Relaxed structures: I4/mcm CoSn2(110) on Fd-3m ZrMo2(111)

1 cell of CoSn2(110) on 1 of ZrMo2(111), with [1-11] along [10-1]; the film is strained by +4.5% and −0.9% in the plane and −0.7% along its normal. The learned potential PET-MAD placed the film on the substrate, for up to three pairs of terminations. DFT then relaxed up to 6 Å on each side of the interface, with the rest of the substrate held and the rest of the film rigid, and the same atoms of each slab alone.

The interface (6 Co, 12 Mo, 12 Sn and 6 Zr atoms), relaxed in r2SCAN+rVV10:
36
Lattice="5.3648 0 0 -2.6824 4.6461 0 0 0 38.4" pbc="T T F"
Zr 2.689 1.557 6.973
Mo -2.678 4.645 7.447
Zr 0.008 3.098 7.912
Mo 1.349 0.776 9.512
Mo 4.027 0.776 9.516
Mo 2.687 3.094 9.514
Zr 0.002 3.099 11.145
Mo 2.683 1.549 11.672
Zr 0 0 12.225
Mo 1.34 2.324 13.859
Mo 4.02 2.325 13.864
Mo -0.005 4.645 13.86
Zr 5.363 0.003 15.54
Mo -0.004 3.099 16.056
Zr 2.67 1.541 16.504
Mo 0.058 1.547 18.318
Mo 1.32 3.848 18.312
Mo -1.345 3.933 18.291
Sn 2.832 1.619 19.399
Co 0.782 2.137 20.7
Co -0.404 4.198 20.687
Sn 2.331 4.412 20.97
Sn 2.187 1.219 22.746
Sn -0.572 2.733 22.798
Sn 2.163 4.308 24.163
Co 0.827 1.982 24.944
Co -0.514 4.306 24.952
Sn 3.51 1.984 25.679
Sn 0.81 0.419 27.133
Sn 0.848 3.547 27.136
Sn 3.513 1.986 28.644
Co 0.828 1.983 29.274
Co -0.517 4.309 29.281
Sn 2.184 4.313 30.154
Sn 2.142 1.194 31.545
Sn -0.465 2.777 31.54

The slab of Fd-3m ZrMo2(111) alone (12 Mo and 6 Zr atoms), relaxed in r2SCAN+rVV10:
18
Lattice="5.3648 0 0 -2.6824 4.6461 0 0 0 25.6" pbc="T T F"
Zr 2.689 1.557 7.237
Mo -2.678 4.645 7.71
Zr 0.008 3.098 8.176
Mo 1.349 0.776 9.776
Mo 4.027 0.776 9.78
Mo 2.687 3.094 9.778
Zr 0.002 3.099 11.409
Mo 2.683 1.549 11.936
Zr 0 0 12.489
Mo 2.681 0.005 14.142
Mo 1.345 2.321 14.139
Mo 4.016 2.321 14.143
Zr 5.36 0 15.783
Mo -0.003 3.094 16.314
Zr 2.679 1.551 16.917
Mo -0.062 1.478 18.406
Mo 1.411 3.824 18.404
Mo -1.359 4.014 18.442

The strained slab of I4/mcm CoSn2(110) alone (6 Co and 12 Sn atoms), relaxed in r2SCAN+rVV10:
18
Lattice="5.3648 0 0 -2.6824 4.6461 0 0 0 25.6" pbc="T T F"
Sn 3.495 2 6.893
Co 0.814 1.998 7.86
Co -0.529 4.321 7.875
Sn 2.154 4.322 8.165
Sn 2.162 1.233 9.906
Sn -0.535 2.766 9.906
Sn 2.155 4.323 11.233
Co 0.814 1.999 12.069
Co -0.528 4.322 12.077
Sn 3.497 2.001 12.804
Sn 0.796 0.435 14.258
Sn 0.835 3.563 14.261
Sn 3.499 2.002 15.769
Co 0.815 2 16.399
Co -0.531 4.325 16.406
Sn 2.17 4.33 17.279
Sn 2.128 1.211 18.67
Sn -0.479 2.793 18.665

The interface (6 Co, 12 Mo, 12 Sn and 6 Zr atoms), relaxed in r2SCAN+rVV10:
36
Lattice="5.3648 0 0 -2.6824 4.6461 0 0 0 38.4" pbc="T T F"
Zr 2.689 1.557 6.639
Mo -2.678 4.645 7.112
Zr 0.008 3.098 7.578
Mo 1.349 0.776 9.177
Mo 4.027 0.776 9.181
Mo 2.687 3.094 9.179
Zr 0.002 3.099 10.811
Mo 2.683 1.549 11.337
Zr 0 0 11.89
Mo 2.682 0.001 13.522
Mo 1.339 2.323 13.537
Mo 4.022 2.322 13.529
Zr 2.68 4.643 15.205
Mo 0.001 3.081 15.736
Zr 2.686 1.529 16.177
Mo 1.398 3.849 17.931
Mo -1.37 3.853 17.89
Mo 0.018 1.456 18.016
Sn 2.7 1.501 19.081
Sn 0.004 3.136 20.386
Co 1.313 0.842 21.165
Co 4.071 0.819 21.164
Sn 2.694 3.214 21.779
Sn 2.691 0.094 23.31
Sn 0.015 1.655 23.335
Sn 2.699 3.184 24.766
Co 1.358 0.859 25.504
Co 4.041 0.859 25.496
Sn 0.016 3.184 26.231
Sn 0.018 0.036 27.641
Sn 2.7 1.689 27.667
Sn 0.017 3.145 29.433
Co 1.371 0.853 29.673
Co 4.032 0.854 29.67
Sn 2.7 4.043 31.196
Sn 2.7 1.187 31.875

The strained slab of I4/mcm CoSn2(110) alone (6 Co and 12 Sn atoms), relaxed in r2SCAN+rVV10:
18
Lattice="5.3648 0 0 -2.6824 4.6461 0 0 0 25.92" pbc="T T F"
Sn 2.675 0.456 6.634
Sn -0.012 2.216 7.156
Co 4.018 0.836 8.777
Co 1.324 0.85 8.769
Sn 2.672 3.192 9.003
Sn 2.667 0.043 10.786
Sn -0.005 1.673 10.808
Sn 2.68 3.175 12.221
Co 1.34 0.85 12.958
Co 4.022 0.85 12.951
Sn -0.003 3.175 13.686
Sn -0.002 0.027 15.096
Sn 2.681 1.68 15.122
Sn -0.003 3.136 16.888
Co 1.352 0.844 17.127
Co 4.013 0.844 17.124
Sn 2.681 4.034 18.651
Sn 2.681 1.178 19.33

The interface (6 Co, 12 Mo, 12 Sn and 6 Zr atoms), relaxed in r2SCAN+rVV10:
36
Lattice="5.3648 0 0 -2.6824 4.6461 0 0 0 40.32" pbc="T T F"
Mo -0.004 0.011 7.452
Zr 0.005 3.111 7.866
Mo 1.358 0.786 9.35
Mo 4.015 0.787 9.355
Mo 2.686 3.085 9.352
Zr 0.001 3.102 10.985
Mo 2.684 1.551 11.512
Zr 0.001 0.002 12.085
Mo 2.682 0 13.703
Mo -1.341 2.323 13.703
Mo 1.341 2.323 13.703
Zr 2.682 4.616 15.352
Mo 0.003 3.05 15.877
Zr 2.689 1.492 16.465
Mo 0.002 1.426 18.077
Mo -1.345 3.786 18.055
Mo 1.354 3.782 18.061
Zr 2.689 1.448 19.717
Sn 0.002 2.916 20.447
Sn 2.681 4.556 20.512
Co -1.374 3.547 22.414
Co 1.377 3.541 22.417
Sn 2.684 1.208 22.811
Sn -0.003 2.713 24.41
Sn 2.684 4.356 24.443
Sn 2.683 1.206 25.858
Co -1.34 3.527 26.596
Co 1.343 3.527 26.588
Sn 0 1.206 27.323
Sn 2.684 2.704 28.733
Sn 0.001 4.357 28.759
Sn 0 1.167 30.525
Co -1.328 3.521 30.765
Co 1.333 3.522 30.762
Sn 2.683 2.065 32.288
Sn 0.002 3.855 32.967

The slab of Fd-3m ZrMo2(111) alone (12 Mo and 6 Zr atoms), relaxed in r2SCAN+rVV10:
18
Lattice="5.3648 0 0 -2.6824 4.6461 0 0 0 25.6" pbc="T T F"
Mo -0.004 0.011 6.798
Zr 0.005 3.111 7.212
Mo 1.358 0.786 8.696
Mo 4.015 0.787 8.701
Mo 2.686 3.085 8.698
Zr 0.001 3.102 10.33
Mo 2.684 1.551 10.858
Zr 0.001 0.002 11.431
Mo 2.682 0 13.049
Mo -1.341 2.323 13.049
Mo 1.341 2.323 13.049
Zr -2.68 4.644 14.698
Mo 0.009 3.091 15.225
Zr 2.685 1.547 15.772
Mo -0.006 1.514 17.403
Mo -1.373 3.888 17.417
Mo 1.366 3.89 17.402
Zr 2.666 1.552 18.809
